Relaxed structures from a DFT study of Co(acac)2 adsorbed on bare Cu(111)

They can include metastable forms and reference structures, such as a clean host or a free molecule. Learned potentials proposed many of the starting structures, and made any amorphous part.

The free adsorbate (C10CoH14O4, net moment 3 μB), relaxed in r2SCAN+rVV10:
29
C10CoH14O4
Co 0.001 0 0
C -1.482 1.472 -3.625
C -0.749 1.417 -2.316
O -0.845 0.31 -1.69
C -0.034 2.54 -1.878
C 0.696 2.642 -0.685
C 1.41 3.923 -0.363
O 0.82 1.72 0.188
H -1.377 2.433 -4.124
H -2.539 1.265 -3.452
H -1.107 0.681 -4.278
H -0.046 3.41 -2.52
H 2.473 3.716 -0.232
H 1.279 4.68 -1.133
H 1.042 4.307 0.591
C -2.004 -1.855 3.17
C -0.992 -1.608 2.087
O -1.16 -0.53 1.427
C 0.033 -2.541 1.878
C 1.046 -2.451 0.913
C 2.075 -3.541 0.819
O 1.188 -1.5 0.074
H -1.827 -2.785 3.704
H -1.983 -1.021 3.874
H -3.002 -1.872 2.729
H 0.044 -3.41 2.52
H 3.068 -3.107 0.956
H 1.919 -4.329 1.551
H 2.052 -3.968 -0.186

A slab (C10CoCu108H14O4, net moment 0.5 μB), relaxed in r2SCAN+rVV10 with the first 54 atoms held:
137
Lattice="13.0813 0 0 -6.5407 11.3288 0 0 0 30" pbc="T T F"
Cu 2.907 0 5
Cu 7.267 0 5
Cu 11.628 0 5
Cu 0.727 1.259 5
Cu 5.087 1.259 5
Cu 9.448 1.259 5
Cu -1.454 2.518 5
Cu 2.907 2.518 5
Cu 7.267 2.518 5
Cu 0.727 3.776 5
Cu 5.087 3.776 5
Cu 9.448 3.776 5
Cu -1.454 5.035 5
Cu 2.907 5.035 5
Cu 7.267 5.035 5
Cu -3.634 6.294 5
Cu 0.727 6.294 5
Cu 5.087 6.294 5
Cu -1.454 7.553 5
Cu 2.907 7.553 5
Cu 7.267 7.553 5
Cu -3.634 8.811 5
Cu 0.727 8.811 5
Cu 5.087 8.811 5
Cu -5.814 10.07 5
Cu -1.454 10.07 5
Cu 2.907 10.07 5
Cu 1.454 0 7.056
Cu 5.814 0 7.056
Cu 10.174 0 7.056
Cu -0.727 1.259 7.056
Cu 3.634 1.259 7.056
Cu 7.994 1.259 7.056
Cu 1.454 2.518 7.056
Cu 5.814 2.518 7.056
Cu 10.174 2.518 7.056
Cu -0.727 3.776 7.056
Cu 3.634 3.776 7.056
Cu 7.994 3.776 7.056
Cu -2.907 5.035 7.056
Cu 1.454 5.035 7.056
Cu 5.814 5.035 7.056
Cu -0.727 6.294 7.056
Cu 3.634 6.294 7.056
Cu 7.994 6.294 7.056
Cu -2.907 7.553 7.056
Cu 1.454 7.553 7.056
Cu 5.814 7.553 7.056
Cu -5.087 8.811 7.056
Cu -0.727 8.811 7.056
Cu 3.634 8.811 7.056
Cu -2.907 10.07 7.056
Cu 1.454 10.07 7.056
Cu 5.814 10.07 7.056
Cu 2.169 1.246 9.085
Cu 6.531 1.243 9.095
Cu 10.891 1.243 9.093
Cu -0.005 2.51 9.105
Cu 4.356 2.506 9.09
Cu 8.708 2.499 9.083
Cu 2.172 3.779 9.137
Cu 6.535 3.763 9.087
Cu 10.901 3.769 9.102
Cu -0.007 5.022 9.1
Cu 4.339 5.021 9.122
Cu 8.72 5.037 9.117
Cu -2.198 6.282 9.144
Cu 2.172 6.267 9.13
Cu 6.535 6.279 9.089
Cu -0.006 7.539 9.103
Cu 4.361 7.539 9.087
Cu 8.718 7.526 9.118
Cu -2.181 8.79 9.107
Cu 2.171 8.799 9.087
Cu 6.537 8.798 9.091
Cu -4.371 10.059 9.085
Cu -0.008 10.06 9.093
Cu 4.353 10.056 9.095
Cu -2.19 11.318 9.091
Cu 2.169 11.314 9.092
Cu 6.529 11.313 9.091
Cu 0.715 1.225 11.12
Cu 5.079 1.236 11.138
Cu 9.432 1.23 11.128
Cu 2.907 2.478 11.103
Cu 7.253 2.492 11.129
Cu 11.604 2.471 11.129
Cu 5.088 3.742 11.13
Cu 9.423 3.737 11.087
Cu -1.448 5.002 11.148
Cu 7.235 5.01 11.123
Cu 0.695 6.279 11.144
Cu 5.091 6.284 11.126
Cu 7.24 7.542 11.131
Cu 2.913 7.555 11.089
Cu -3.653 8.808 11.102
Cu 0.731 8.817 11.125
Cu 5.082 8.801 11.132
Cu -1.459 10.067 11.123
Cu 2.901 10.061 11.131
Cu 7.254 10.052 11.135
Cu -3.645 11.308 11.125
Cu 0.717 11.316 11.142
Cu 5.077 11.304 11.14
Cu 0.695 3.746 11.161
Cu -1.445 7.551 11.17
Cu 2.92 5.017 11.265
Cu 9.41 6.273 11.259
Co -0.372 5.647 13.509
O 0.607 4.068 13.724
C 2.767 5.055 13.748
C -3.514 6.238 13.747
O -1.354 7.228 13.709
H 1.749 1.833 13.831
H 9.322 2.88 13.84
O -1.855 4.541 13.765
O 1.109 6.753 13.77
C -2.62 7.326 13.845
H 3.015 8.412 13.848
H -2.497 9.461 13.826
H 3.417 2.466 13.921
C 1.872 3.967 13.852
H 3.816 4.856 13.931
C 10.012 4.904 13.882
C 2.323 6.389 13.887
H 8.519 6.437 13.932
H -4.165 8.828 13.917
H 8.021 4.089 14.014
H 4.314 7.202 14.021
C 2.386 2.617 14.243
C -3.133 8.677 14.238
C 9.045 3.835 14.289
C 3.29 7.456 14.296
H 2.351 2.543 15.336
H -3.098 8.749 15.33
H 9.1 3.722 15.377
H 3.235 7.568 15.384

A slab (C10CoCu108H14O4, net moment 0.5 μB), relaxed in r2SCAN+rVV10 with the first 54 atoms held:
137
Lattice="13.0813 0 0 -6.5407 11.3288 0 0 0 30" pbc="T T F"
Cu 2.907 0 5
Cu 7.267 0 5
Cu 11.628 0 5
Cu 0.727 1.259 5
Cu 5.087 1.259 5
Cu 9.448 1.259 5
Cu -1.454 2.518 5
Cu 2.907 2.518 5
Cu 7.267 2.518 5
Cu 0.727 3.776 5
Cu 5.087 3.776 5
Cu 9.448 3.776 5
Cu -1.454 5.035 5
Cu 2.907 5.035 5
Cu 7.267 5.035 5
Cu -3.634 6.294 5
Cu 0.727 6.294 5
Cu 5.087 6.294 5
Cu -1.454 7.553 5
Cu 2.907 7.553 5
Cu 7.267 7.553 5
Cu -3.634 8.811 5
Cu 0.727 8.811 5
Cu 5.087 8.811 5
Cu -5.814 10.07 5
Cu -1.454 10.07 5
Cu 2.907 10.07 5
Cu 1.454 0 7.056
Cu 5.814 0 7.056
Cu 10.174 0 7.056
Cu -0.727 1.259 7.056
Cu 3.634 1.259 7.056
Cu 7.994 1.259 7.056
Cu 1.454 2.518 7.056
Cu 5.814 2.518 7.056
Cu 10.174 2.518 7.056
Cu -0.727 3.776 7.056
Cu 3.634 3.776 7.056
Cu 7.994 3.776 7.056
Cu -2.907 5.035 7.056
Cu 1.454 5.035 7.056
Cu 5.814 5.035 7.056
Cu -0.727 6.294 7.056
Cu 3.634 6.294 7.056
Cu 7.994 6.294 7.056
Cu -2.907 7.553 7.056
Cu 1.454 7.553 7.056
Cu 5.814 7.553 7.056
Cu -5.087 8.811 7.056
Cu -0.727 8.811 7.056
Cu 3.634 8.811 7.056
Cu -2.907 10.07 7.056
Cu 1.454 10.07 7.056
Cu 5.814 10.07 7.056
Cu 2.174 1.246 9.101
Cu 6.54 1.247 9.086
Cu 10.899 1.26 9.118
Cu -0.016 2.503 9.143
Cu 4.353 2.518 9.131
Cu 8.715 2.506 9.089
Cu 10.9 3.749 9.116
Cu 2.174 3.764 9.101
Cu 6.519 3.764 9.122
Cu -0.001 5.018 9.102
Cu 4.352 5.006 9.136
Cu 8.716 5.022 9.088
Cu -2.192 6.287 9.084
Cu 2.175 6.275 9.106
Cu 6.537 6.28 9.09
Cu -0.009 7.542 9.094
Cu 4.349 7.539 9.085
Cu 8.712 7.542 9.095
Cu -2.191 8.8 9.093
Cu 2.168 8.8 9.092
Cu 6.53 8.796 9.091
Cu -4.369 10.054 9.093
Cu -0.007 10.058 9.095
Cu 4.349 10.055 9.084
Cu -2.19 11.315 9.086
Cu 2.177 11.315 9.091
Cu 6.54 11.324 9.107
Cu 5.093 1.217 11.088
Cu 9.421 1.23 11.13
Cu 2.874 2.496 11.142
Cu 7.272 2.488 11.126
Cu 0.732 3.773 11.149
Cu 9.416 3.762 11.125
Cu -1.478 5.036 11.088
Cu 7.269 5.031 11.13
Cu 0.703 6.304 11.13
Cu 5.088 6.295 11.103
Cu 9.433 6.28 11.13
Cu -1.47 7.543 11.129
Cu 2.896 7.548 11.123
Cu 7.259 7.538 11.137
Cu -3.644 8.786 11.142
Cu 0.717 8.798 11.14
Cu 5.076 8.794 11.125
Cu -1.46 10.04 11.13
Cu 2.894 10.049 11.135
Cu 7.262 10.035 11.123
Cu -3.63 11.285 11.123
Cu 0.721 11.301 11.131
Cu 5.069 11.294 11.1
Cu 0.735 1.224 11.167
Cu 2.876 5.029 11.162
Cu 11.591 2.501 11.258
Cu 5.101 3.756 11.267
Co 1.814 3.115 13.512
O 0.827 1.538 13.711
C 4.955 3.697 13.742
O 2.799 4.691 13.725
H 5.19 0.338 13.85
C -0.439 1.442 13.849
O 3.292 2.004 13.769
C -1.329 2.533 13.753
O 0.335 4.227 13.763
H -1.571 5.89 13.825
H 6.225 10.636 13.841
H 10.704 2.338 13.939
C 4.507 2.364 13.883
C -0.881 3.866 13.884
H 6.005 3.892 13.926
C 4.065 4.787 13.851
H 5.61 6.289 13.903
H 3.941 6.922 13.853
H 4.557 11.27 13.91
H 6.495 1.543 14.013
H 10.211 4.683 14.025
C 12.126 0.093 14.242
C 4.585 6.135 14.245
C 5.471 1.294 14.292
C -1.844 4.94 14.287
H 12.148 0.027 15.336
H 4.574 6.197 15.338
H 5.421 1.187 15.381
H -1.778 5.067 15.373

A slab (C10CoCu108H14O4, net moment 0.5 μB), relaxed in r2SCAN+rVV10 with the first 54 atoms held:
137
Lattice="13.0813 0 0 -6.5407 11.3288 0 0 0 30" pbc="T T F"
Cu 2.907 0 5
Cu 7.267 0 5
Cu 11.628 0 5
Cu 0.727 1.259 5
Cu 5.087 1.259 5
Cu 9.448 1.259 5
Cu -1.454 2.518 5
Cu 2.907 2.518 5
Cu 7.267 2.518 5
Cu 0.727 3.776 5
Cu 5.087 3.776 5
Cu 9.448 3.776 5
Cu -1.454 5.035 5
Cu 2.907 5.035 5
Cu 7.267 5.035 5
Cu -3.634 6.294 5
Cu 0.727 6.294 5
Cu 5.087 6.294 5
Cu -1.454 7.553 5
Cu 2.907 7.553 5
Cu 7.267 7.553 5
Cu -3.634 8.811 5
Cu 0.727 8.811 5
Cu 5.087 8.811 5
Cu -5.814 10.07 5
Cu -1.454 10.07 5
Cu 2.907 10.07 5
Cu 1.454 0 7.056
Cu 5.814 0 7.056
Cu 10.174 0 7.056
Cu -0.727 1.259 7.056
Cu 3.634 1.259 7.056
Cu 7.994 1.259 7.056
Cu 1.454 2.518 7.056
Cu 5.814 2.518 7.056
Cu 10.174 2.518 7.056
Cu -0.727 3.776 7.056
Cu 3.634 3.776 7.056
Cu 7.994 3.776 7.056
Cu -2.907 5.035 7.056
Cu 1.454 5.035 7.056
Cu 5.814 5.035 7.056
Cu -0.727 6.294 7.056
Cu 3.634 6.294 7.056
Cu 7.994 6.294 7.056
Cu -2.907 7.553 7.056
Cu 1.454 7.553 7.056
Cu 5.814 7.553 7.056
Cu -5.087 8.811 7.056
Cu -0.727 8.811 7.056
Cu 3.634 8.811 7.056
Cu -2.907 10.07 7.056
Cu 1.454 10.07 7.056
Cu 5.814 10.07 7.056
Cu 2.176 1.247 9.089
Cu 6.528 1.24 9.083
Cu 10.896 1.252 9.105
Cu -0.008 2.52 9.137
Cu 4.355 2.504 9.087
Cu 8.721 2.51 9.102
Cu 2.159 3.763 9.122
Cu 6.54 3.778 9.117
Cu 10.894 3.763 9.101
Cu -0.008 5.008 9.13
Cu 4.355 5.021 9.089
Cu 8.704 5.024 9.144
Cu -2.186 6.28 9.103
Cu 2.181 6.28 9.086
Cu 6.538 6.267 9.118
Cu -0.009 7.541 9.087
Cu 4.357 7.54 9.091
Cu 8.721 7.531 9.107
Cu -2.188 8.801 9.094
Cu 2.173 8.797 9.095
Cu 6.53 8.801 9.085
Cu -4.37 10.059 9.091
Cu -0.011 10.055 9.092
Cu 4.349 10.055 9.091
Cu -2.189 11.313 9.095
Cu 2.171 11.313 9.093
Cu 6.53 11.316 9.085
Cu 0.727 1.22 11.103
Cu 5.073 1.233 11.129
Cu 9.425 1.212 11.129
Cu 2.908 2.483 11.129
Cu 7.243 2.479 11.087
Cu 9.453 3.743 11.148
Cu 5.055 3.751 11.123
Cu -1.485 5.02 11.143
Cu 2.912 5.026 11.126
Cu 0.733 6.297 11.088
Cu 5.06 6.283 11.131
Cu 2.902 7.542 11.132
Cu 7.249 7.55 11.101
Cu -1.449 7.559 11.125
Cu -3.639 8.809 11.123
Cu 0.72 8.803 11.131
Cu 5.074 8.794 11.135
Cu 2.897 10.046 11.14
Cu 7.256 10.05 11.125
Cu -1.463 10.057 11.142
Cu -3.642 11.306 11.138
Cu 0.711 11.301 11.128
Cu 5.075 11.296 11.121
Cu 11.596 2.487 11.162
Cu -3.625 6.292 11.17
Cu 0.741 3.759 11.265
Cu 7.23 5.014 11.259
Co 10.531 4.393 13.509
O -1.569 2.815 13.724
C 0.59 3.805 13.749
C 7.39 4.981 13.747
O 9.548 5.973 13.708
H 12.659 0.582 13.83
H 7.148 1.623 13.84
O 9.05 3.285 13.764
O -1.07 5.502 13.77
C 8.282 6.07 13.845
H 0.834 7.163 13.847
H -4.679 8.205 13.826
H 1.245 1.219 13.924
C -0.303 2.717 13.853
H 1.639 3.608 13.932
C 7.835 3.647 13.882
C 0.144 5.139 13.887
H 6.341 5.178 13.932
H 6.735 7.569 13.916
H 5.846 2.829 14.015
H 2.135 5.954 14.023
C 0.212 1.367 14.244
C 7.767 7.42 14.237
C 6.87 2.577 14.289
C 1.11 6.208 14.296
H 0.175 1.293 15.336
H 7.802 7.492 15.33
H 6.926 2.463 15.377
H 1.053 6.321 15.385

The free adsorbate (C10CoH14O4, net moment 3 μB), relaxed in r2SCAN+rVV10:
29
C10CoH14O4
Co 0 0 0.002
C -3.828 -1.836 0.013
C -2.815 -0.727 0.008
O -1.598 -1.1 0.011
C -3.238 0.606 -0.002
C -2.361 1.696 -0.01
C -2.905 3.095 -0.021
O -1.092 1.603 -0.009
H -4.851 -1.467 0.014
H -3.666 -2.464 0.891
H -3.669 -2.469 -0.862
H -4.3 0.805 -0.003
H -2.535 3.615 -0.907
H -3.992 3.122 -0.012
H -2.52 3.635 0.846
C 3.828 1.836 0.02
C 2.815 0.727 0.013
O 1.597 1.1 0.013
C 3.238 -0.606 0.005
C 2.362 -1.696 -0.005
C 2.905 -3.096 -0.015
O 1.092 -1.603 -0.007
H 4.851 1.467 0.022
H 3.67 2.469 -0.856
H 3.664 2.464 0.897
H 4.3 -0.804 0.005
H 2.537 -3.615 -0.901
H 3.993 -3.121 -0.004
H 2.519 -3.635 0.851

A slab (C10CoCu108H14O4), relaxed in rev-vdW-DF2 with the first 54 atoms held:
137
Lattice="13.2553 0 0 -6.6277 11.4794 0 0 0 30.399" pbc="T T F"
Cu 2.946 0 5.066
Cu 7.364 0 5.066
Cu 11.783 0 5.066
Cu 0.737 1.276 5.066
Cu 5.155 1.276 5.066
Cu 9.574 1.276 5.066
Cu -1.473 2.551 5.066
Cu 2.946 2.551 5.066
Cu 7.364 2.551 5.066
Cu 0.737 3.826 5.066
Cu 5.155 3.826 5.066
Cu 9.574 3.826 5.066
Cu -1.473 5.102 5.066
Cu 2.946 5.102 5.066
Cu 7.364 5.102 5.066
Cu -3.682 6.378 5.066
Cu 0.737 6.378 5.066
Cu 5.155 6.378 5.066
Cu -1.473 7.654 5.066
Cu 2.946 7.654 5.066
Cu 7.364 7.654 5.066
Cu -3.682 8.928 5.066
Cu 0.737 8.928 5.066
Cu 5.155 8.928 5.066
Cu -5.891 10.204 5.066
Cu -1.473 10.204 5.066
Cu 2.946 10.204 5.066
Cu 1.473 0 7.15
Cu 5.891 0 7.15
Cu 10.309 0 7.15
Cu -0.737 1.276 7.15
Cu 3.682 1.276 7.15
Cu 8.1 1.276 7.15
Cu 1.473 2.551 7.15
Cu 5.891 2.551 7.15
Cu 10.309 2.551 7.15
Cu -0.737 3.826 7.15
Cu 3.682 3.826 7.15
Cu 8.1 3.826 7.15
Cu -2.946 5.102 7.15
Cu 1.473 5.102 7.15
Cu 5.891 5.102 7.15
Cu -0.737 6.378 7.15
Cu 3.682 6.378 7.15
Cu 8.1 6.378 7.15
Cu -2.946 7.654 7.15
Cu 1.473 7.654 7.15
Cu 5.891 7.654 7.15
Cu -5.155 8.928 7.15
Cu -0.737 8.928 7.15
Cu 3.682 8.928 7.15
Cu -2.946 10.204 7.15
Cu 1.473 10.204 7.15
Cu 5.891 10.204 7.15
Cu 2.202 1.26 9.208
Cu 6.613 1.253 9.201
Cu 11.039 1.266 9.226
Cu 4.41 2.534 9.208
Cu 8.838 2.544 9.227
Cu 2.187 3.81 9.235
Cu 6.622 3.822 9.228
Cu 11.036 3.81 9.226
Cu -0.019 5.072 9.248
Cu 4.41 5.084 9.21
Cu 6.621 6.348 9.23
Cu -2.219 6.356 9.229
Cu 2.207 6.359 9.204
Cu -0.012 7.638 9.206
Cu 4.412 7.636 9.211
Cu 8.835 7.625 9.227
Cu -2.22 8.914 9.213
Cu 2.2 8.91 9.214
Cu 6.615 8.914 9.204
Cu -4.431 10.188 9.211
Cu -0.013 10.185 9.213
Cu 4.405 10.186 9.212
Cu -2.221 11.459 9.214
Cu 2.197 11.461 9.212
Cu 6.614 11.462 9.204
Cu -0.013 2.549 9.252
Cu 8.822 5.085 9.264
Cu 0.731 1.234 11.249
Cu 7.333 2.509 11.232
Cu 0.738 6.371 11.234
Cu 7.34 7.639 11.247
Cu 5.136 1.244 11.278
Cu 9.546 1.224 11.278
Cu 2.94 2.514 11.281
Cu 11.75 2.512 11.314
Cu 5.121 3.795 11.276
Cu 9.571 3.792 11.314
Cu -1.508 5.077 11.308
Cu 2.944 5.084 11.277
Cu 5.126 6.358 11.283
Cu 9.574 6.368 11.325
Cu 2.935 7.633 11.28
Cu -1.474 7.651 11.275
Cu -3.695 8.917 11.274
Cu 0.725 8.912 11.281
Cu 5.138 8.903 11.284
Cu -1.488 10.184 11.292
Cu 2.93 10.173 11.29
Cu 7.348 10.177 11.275
Cu 0.716 11.446 11.278
Cu 5.139 11.441 11.273
Cu -3.696 11.451 11.287
Cu 0.747 3.805 11.386
Cu 7.319 5.073 11.377
Co 10.67 4.466 13.663
O -1.584 2.901 13.874
O 9.217 3.324 13.916
O -1.133 5.608 13.93
O 9.667 6.032 13.865
H -0.391 0.677 13.999
H 7.344 1.618 14.03
C 0.561 3.934 14.023
C 7.524 4.997 14.035
H 8.48 8.255 14.003
C -0.312 2.825 14.067
C 7.994 3.667 14.107
C 0.091 5.264 14.11
C 8.396 6.107 14.068
H 0.734 7.316 14.058
H 1.266 1.348 14.197
H 1.616 3.755 14.232
H 6.47 5.176 14.249
H 6.821 7.588 14.192
H 6.018 2.8 14.293
H 2.066 6.132 14.284
C 0.207 1.473 14.465
C 7.065 2.56 14.522
C 1.022 6.367 14.531
C 7.878 7.46 14.464
H 0.112 1.371 15.56
H 7.161 2.412 15.611
H 0.941 6.497 15.624
H 7.966 7.56 15.56

A slab (C10CoCu108H14O4, net moment 1 μB), relaxed in vdW-DF2 with the first 54 atoms held:
137
Lattice="13.7917 0 0 -6.8958 11.9439 0 0 0 31.629" pbc="T T F"
Cu 3.065 0 5.271
Cu 7.662 0 5.271
Cu 12.259 0 5.271
Cu 0.766 1.327 5.271
Cu 5.363 1.327 5.271
Cu 9.961 1.327 5.271
Cu -1.533 2.655 5.271
Cu 3.065 2.655 5.271
Cu 7.662 2.655 5.271
Cu 0.767 3.981 5.271
Cu 5.363 3.981 5.271
Cu 9.961 3.981 5.271
Cu -1.533 5.308 5.271
Cu 3.065 5.308 5.271
Cu 7.662 5.308 5.271
Cu -3.831 6.636 5.271
Cu 0.766 6.636 5.271
Cu 5.363 6.636 5.271
Cu -1.533 7.963 5.271
Cu 3.065 7.963 5.271
Cu 7.662 7.963 5.271
Cu -3.831 9.289 5.271
Cu 0.767 9.289 5.271
Cu 5.363 9.289 5.271
Cu -6.13 10.617 5.271
Cu -1.533 10.617 5.271
Cu 3.065 10.617 5.271
Cu 1.533 0 7.439
Cu 6.13 0 7.439
Cu 10.726 0 7.439
Cu -0.766 1.327 7.439
Cu 3.831 1.327 7.439
Cu 8.428 1.327 7.439
Cu 1.533 2.655 7.439
Cu 6.13 2.655 7.439
Cu 10.726 2.655 7.439
Cu -0.766 3.981 7.439
Cu 3.831 3.981 7.439
Cu 8.428 3.981 7.439
Cu -3.065 5.308 7.439
Cu 1.533 5.308 7.439
Cu 6.13 5.308 7.439
Cu -0.767 6.636 7.439
Cu 3.831 6.636 7.439
Cu 8.428 6.636 7.439
Cu -3.065 7.963 7.439
Cu 1.533 7.963 7.439
Cu 6.13 7.963 7.439
Cu -5.363 9.289 7.439
Cu -0.767 9.289 7.439
Cu 3.831 9.289 7.439
Cu -3.065 10.617 7.439
Cu 1.533 10.617 7.439
Cu 6.13 10.617 7.439
Cu 2.287 1.3 9.585
Cu 6.878 1.295 9.582
Cu 11.476 1.299 9.59
Cu -0.016 2.628 9.59
Cu 4.583 2.626 9.587
Cu 9.185 2.628 9.594
Cu 2.283 3.953 9.589
Cu 6.879 3.955 9.588
Cu 11.478 3.957 9.599
Cu -0.023 5.276 9.6
Cu 4.583 5.28 9.587
Cu 9.179 5.277 9.598
Cu -2.31 6.604 9.598
Cu 2.286 6.606 9.583
Cu 6.879 6.605 9.587
Cu -0.017 7.937 9.585
Cu 4.583 7.934 9.588
Cu 9.18 7.934 9.585
Cu -2.314 9.262 9.589
Cu 2.283 9.261 9.589
Cu 6.878 9.264 9.583
Cu -4.614 10.591 9.587
Cu -0.017 10.588 9.588
Cu 4.579 10.587 9.588
Cu -2.315 11.914 9.589
Cu 2.282 11.914 9.589
Cu 6.878 11.914 9.582
Cu 0.748 1.278 11.725
Cu 5.338 1.284 11.748
Cu 7.635 2.607 11.721
Cu 12.236 2.604 11.743
Cu 3.046 5.266 11.746
Cu 0.745 6.597 11.719
Cu 9.938 6.601 11.736
Cu 3.044 7.92 11.746
Cu 7.633 7.924 11.728
Cu 0.744 9.249 11.749
Cu -3.855 9.252 11.742
Cu 7.638 10.574 11.745
Cu 0.741 11.899 11.748
Cu 5.341 11.896 11.745
Cu 9.935 1.277 11.751
Cu 3.046 2.61 11.751
Cu 0.752 3.937 11.755
Cu 5.337 3.939 11.75
Cu 9.943 3.937 11.764
Cu -1.568 5.263 11.789
Cu 7.633 5.268 11.757
Cu 5.338 6.593 11.754
Cu -1.552 7.927 11.752
Cu 5.34 9.246 11.753
Cu -1.556 10.576 11.755
Cu 3.041 10.572 11.754
Cu -3.854 11.901 11.753
H -0.333 0.845 14.646
H 7.59 2.165 14.592
H 1.089 7.218 14.638
H -4.751 8.518 14.67
Co -2.546 4.681 14.977
O -1.586 3.057 15.06
O 9.695 3.61 15.065
O -0.997 5.753 15.087
O -3.509 6.304 15.069
H 1.249 1.404 15.245
C -0.306 2.92 15.207
C 8.475 4.02 15.217
C 0.224 5.34 15.224
C 9.003 6.439 15.218
H 7.449 7.957 15.242
H 6.429 3.298 15.326
C 0.607 3.989 15.255
C 8.092 5.37 15.267
H 2.271 6.062 15.301
C 0.17 1.49 15.369
C 7.449 2.916 15.373
H 1.657 3.757 15.371
H 7.042 5.6 15.39
C 1.253 6.441 15.389
C 8.527 7.87 15.382
H 7.6 2.416 16.335
H -0.1 1.135 16.369
H 1.128 6.906 16.371
H 8.783 8.219 16.387

The free adsorbate (C10CoH14O4, net moment 3 μB), relaxed in rev-vdW-DF2:
29
C10CoH14O4
Co 0.001 0 0
C -1.489 1.471 -3.633
C -0.753 1.416 -2.32
O -0.85 0.3 -1.69
C -0.034 2.542 -1.878
C 0.7 2.646 -0.683
C 1.417 3.931 -0.36
O 0.825 1.719 0.197
H -1.382 2.44 -4.133
H -2.556 1.267 -3.462
H -1.113 0.678 -4.296
H -0.047 3.418 -2.525
H 2.491 3.727 -0.234
H 1.283 4.692 -1.136
H 1.05 4.323 0.6
C -2.013 -1.855 3.175
C -0.997 -1.608 2.091
O -1.167 -0.522 1.426
C 0.033 -2.542 1.878
C 1.052 -2.454 0.912
C 2.085 -3.546 0.818
O 1.196 -1.497 0.066
H -1.833 -2.793 3.713
H -1.995 -1.019 3.889
H -3.02 -1.878 2.734
H 0.044 -3.418 2.525
H 3.086 -3.115 0.962
H 1.924 -4.34 1.556
H 2.066 -3.981 -0.192

The free adsorbate (C10CoH14O4, net moment 3 μB), relaxed in vdW-DF2:
29
C10CoH14O4
Co 0.001 0 0
C -1.5 1.526 -3.687
C -0.757 1.468 -2.363
O -0.858 0.344 -1.734
C -0.035 2.595 -1.918
C 0.702 2.702 -0.72
C 1.426 3.999 -0.397
O 0.831 1.774 0.168
H -1.387 2.489 -4.184
H -2.561 1.331 -3.515
H -1.129 0.736 -4.344
H -0.046 3.464 -2.56
H 2.493 3.796 -0.276
H 1.289 4.754 -1.169
H 1.062 4.387 0.557
C -2.026 -1.913 3.227
C -1.001 -1.661 2.133
O -1.176 -0.568 1.468
C 0.034 -2.595 1.918
C 1.056 -2.509 0.95
C 2.099 -3.612 0.857
O 1.205 -1.551 0.097
H -1.841 -2.843 3.762
H -2.01 -1.081 3.934
H -3.024 -1.944 2.785
H 0.046 -3.464 2.56
H 3.092 -3.182 1.005
H 1.935 -4.399 1.591
H 2.08 -4.043 -0.146
